Relaxed surfaces of HfZrO4 (P21/c)

Miller indices refer to the conventional cell with roughly a = 5.9 Å, b = 4.9 Å, c = 5.9 Å, beta = 112.6°. A slab's termination, or an adsorbate's site, needn't be the most stable one. Unless it was free, the lattice is the bulk crystal's, which may come from another functional.

A (11-1) slab (6 Hf, 24 O and 6 Zr atoms), relaxed in r2SCAN:
36
Lattice="6.4782 0 0 3.2385 6.8625 0 0 0 24.5423" pbc="T T F"
O 6.49 0.029 7.549
O 6.463 6.842 7.554
Hf 1.615 0.01 8.711
Zr 4.86 0.009 8.651
O 1.63 2.16 8.714
O 4.844 2.187 8.67
O 4.838 4.721 8.734
O 8.114 4.695 8.673
Zr 6.478 3.446 8.94
Hf 3.235 3.434 8.967
O 0.012 0.01 10.207
O 3.226 0.012 10.205
O 3.224 3.42 10.929
O 6.493 3.442 10.926
Hf 0 0 12.271
Zr 3.239 0 12.271
O 1.603 1.385 12.281
O 4.875 1.381 12.268
Hf 1.619 3.431 12.271
Zr 4.858 3.431 12.271
O 4.842 5.481 12.274
O 8.114 5.478 12.261
O 3.224 3.421 13.617
O 6.493 3.443 13.613
O 6.491 6.85 14.337
O 9.704 6.852 14.335
Zr 3.239 3.417 15.602
Hf 6.481 3.428 15.575
O 4.878 2.141 15.808
O 8.086 4.703 15.829
Hf 8.102 6.853 15.831
O 1.603 2.167 15.87
O 4.872 4.676 15.872
Zr 4.857 6.853 15.892
O 3.254 0.021 16.989
O 3.227 6.834 16.994

A (11-1) slab with F added as an adsorbate (1 F, 6 Hf, 24 O and 6 Zr atoms, net moment 1 μB), relaxed in r2SCAN with the first 24 atoms held:
37
Lattice="6.4782 0 0 3.2385 6.8625 0 0 0 24.5423" pbc="T T F"
O 6.49 0.029 6.299
O 6.463 6.842 6.304
Zr 4.86 0.009 7.401
O 4.844 2.187 7.42
O 8.114 4.695 7.423
Hf 1.615 0.01 7.461
O 1.63 2.16 7.464
O 4.838 4.721 7.484
Hf 3.235 3.434 7.717
Zr 6.478 3.446 7.69
O 0.012 0.01 8.957
O 3.226 0.012 8.955
O 3.224 3.42 9.679
O 6.493 3.442 9.676
Hf 0 0 11.021
Zr 3.239 0 11.021
O 1.603 1.385 11.031
O 4.875 1.381 11.018
Hf 1.619 3.431 11.021
Zr 4.858 3.431 11.021
O 4.842 5.481 11.024
O 8.114 5.478 11.011
O 3.224 3.421 12.367
O 6.493 3.443 12.363
O 3.246 0.02 13.142
O 9.711 6.851 13.085
Zr 3.234 3.382 14.333
O 1.621 2.114 14.525
O 4.855 2.102 14.486
O 4.809 4.723 14.506
O 8.137 4.738 14.484
Hf 8.168 6.847 14.493
Hf 6.477 3.453 14.582
Zr 4.758 6.845 14.564
O 3.257 0.01 15.692
O 9.689 6.855 15.738
F 6.476 3.502 16.493

A (11-1) slab with F added as an adsorbate (1 F, 6 Hf, 24 O and 6 Zr atoms, net moment 1 μB), relaxed in r2SCAN with the first 24 atoms held:
37
Lattice="6.4782 0 0 3.2385 6.8625 0 0 0 24.5423" pbc="T T F"
O 6.49 0.029 6.299
O 6.463 6.842 6.304
Zr 4.86 0.009 7.401
O 4.844 2.187 7.42
O 8.114 4.695 7.423
Hf 1.615 0.01 7.461
O 1.63 2.16 7.464
O 4.838 4.721 7.484
Hf 3.235 3.434 7.717
Zr 6.478 3.446 7.69
O 0.012 0.01 8.957
O 3.226 0.012 8.955
O 3.224 3.42 9.679
O 6.493 3.442 9.676
Hf 0 0 11.021
Zr 3.239 0 11.021
O 1.603 1.385 11.031
O 4.875 1.381 11.018
Hf 1.619 3.431 11.021
Zr 4.858 3.431 11.021
O 4.842 5.481 11.024
O 8.114 5.478 11.011
O 3.224 3.421 12.367
O 6.493 3.443 12.363
O 3.235 6.833 13.086
O 6.485 6.856 13.146
Hf 6.48 3.442 14.31
O 1.542 2.107 14.514
O 4.931 2.093 14.471
O 4.893 4.716 14.549
O 8.065 4.729 14.525
Hf 8.171 6.835 14.497
Zr 3.239 3.36 14.62
Zr 4.758 6.833 14.57
O 3.259 0.092 15.678
O 9.69 6.808 15.743
F 3.244 3.335 16.53

A (11-1) slab with F added as an adsorbate (1 F, 6 Hf, 24 O and 6 Zr atoms, net moment 1 μB), relaxed in r2SCAN with the first 24 atoms held:
37
Lattice="6.4782 0 0 3.2385 6.8625 0 0 0 24.5423" pbc="T T F"
O 6.49 0.029 6.299
O 6.463 6.842 6.304
Zr 4.86 0.009 7.401
O 4.844 2.187 7.42
O 8.114 4.695 7.423
Hf 1.615 0.01 7.461
O 1.63 2.16 7.464
O 4.838 4.721 7.484
Hf 3.235 3.434 7.717
Zr 6.478 3.446 7.69
O 0.012 0.01 8.957
O 3.226 0.012 8.955
O 3.224 3.42 9.679
O 6.493 3.442 9.676
Hf 0 0 11.021
Zr 3.239 0 11.021
O 1.603 1.385 11.031
O 4.875 1.381 11.018
Hf 1.619 3.431 11.021
Zr 4.858 3.431 11.021
O 4.842 5.481 11.024
O 8.114 5.478 11.011
O 3.224 3.421 12.367
O 6.493 3.443 12.363
O 3.182 6.721 13.124
O 6.422 6.829 13.165
O 5.069 2.046 13.999
Hf 6.501 3.524 14.321
Zr 3.23 3.182 14.415
Zr 4.656 6.755 14.537
Hf 4.79 0.04 14.624
O 1.442 2.063 14.574
O 4.767 4.583 14.649
O 8.155 4.668 14.566
O 3.946 1.752 15.706
F 6.372 6.261 15.78
O 9.637 6.83 15.764

A (11-1) slab (6 Hf, 24 O and 6 Zr atoms), relaxed in HSE06+D4 with the first 24 atoms held:
36
Lattice="6.4782 0 0 3.2385 6.8625 0 0 0 24.5423" pbc="T T F"
O 6.49 0.029 6.299
O 6.463 6.842 6.304
Zr 4.86 0.009 7.401
O 4.844 2.187 7.42
O 8.114 4.695 7.423
Hf 1.615 0.01 7.461
O 1.63 2.16 7.464
O 4.838 4.721 7.484
Hf 3.235 3.434 7.717
Zr 6.478 3.446 7.69
O 0.012 0.01 8.957
O 3.226 0.012 8.955
O 3.224 3.42 9.679
O 6.493 3.442 9.676
Hf 0 0 11.021
Zr 3.239 0 11.021
O 1.603 1.385 11.031
O 4.875 1.381 11.018
Hf 1.619 3.431 11.021
Zr 4.858 3.431 11.021
O 4.842 5.481 11.024
O 8.114 5.478 11.011
O 3.224 3.421 12.367
O 6.493 3.443 12.363
O 6.487 6.854 13.072
O 9.708 6.86 13.077
Zr 3.238 3.424 14.338
Hf 6.48 3.432 14.321
O 4.87 2.154 14.54
O 1.609 2.175 14.595
O 4.866 4.681 14.593
O 8.09 4.704 14.557
Zr 4.855 6.86 14.613
Hf 8.101 6.859 14.557
O 3.246 0.019 15.702
O 3.232 6.846 15.709

A (11-1) slab with F added as an adsorbate (1 F, 6 Hf, 24 O and 6 Zr atoms, net moment 1 μB), relaxed in HSE06+D4 with the first 24 atoms held:
37
Lattice="6.4782 0 0 3.2385 6.8625 0 0 0 24.5423" pbc="T T F"
O 6.49 0.029 6.299
O 6.463 6.842 6.304
Zr 4.86 0.009 7.401
O 4.844 2.187 7.42
O 8.114 4.695 7.423
Hf 1.615 0.01 7.461
O 1.63 2.16 7.464
O 4.838 4.721 7.484
Hf 3.235 3.434 7.717
Zr 6.478 3.446 7.69
O 0.012 0.01 8.957
O 3.226 0.012 8.955
O 3.224 3.42 9.679
O 6.493 3.442 9.676
Hf 0 0 11.021
Zr 3.239 0 11.021
O 1.603 1.385 11.031
O 4.875 1.381 11.018
Hf 1.619 3.431 11.021
Zr 4.858 3.431 11.021
O 4.842 5.481 11.024
O 8.114 5.478 11.011
O 3.224 3.421 12.367
O 6.493 3.443 12.363
O 3.247 0.002 13.106
O 6.47 0.01 13.084
Zr 3.236 3.454 14.318
O 1.689 2.121 14.542
O 4.788 2.111 14.516
O 4.858 4.743 14.51
O 8.092 4.755 14.505
Zr 4.781 6.857 14.501
Hf 8.149 6.857 14.453
Hf 6.477 3.401 14.563
O 6.471 0.012 15.651
O 3.259 0.055 15.852
F 6.471 3.478 16.471
